Relaxed surfaces of Ca5Ir2ICl (R3m)

Miller indices refer to the conventional cell with roughly a = 4.2 Å, c = 49.0 Å. A slab's termination, or an adsorbate's site, needn't be the most stable one. Unless it was free, the lattice is the bulk crystal's, which may come from another functional.

A (0001) slab (10 Ca, 2 Cl, 2 I and 4 Ir atoms, net moment 0.1 μB), relaxed in r2SCAN with the first 13 atoms held:
18
Lattice="4.1255 0 0 -2.0627 3.5728 0 0 0 48.2089" pbc="T T F"
I 0 0 12.746
Ca 0 2.382 15.129
Ir 2.063 1.191 16.624
Ca 0 0 18.021
Ca 2.063 1.191 21.191
Cl 0 0 23.045
Ca 0 2.382 25.164
Ir 2.063 1.191 26.59
Ca 0 0 28.087
I 0 2.382 30.4
Ca 2.063 1.191 32.783
Ir 0 0 34.278
Ca 0 2.382 35.674
Ca 0 0 7.49
Ir 0 2.382 8.849
Ca 2.063 1.191 10.391
Ca 0 0 39.011
Cl 0 2.382 40.435
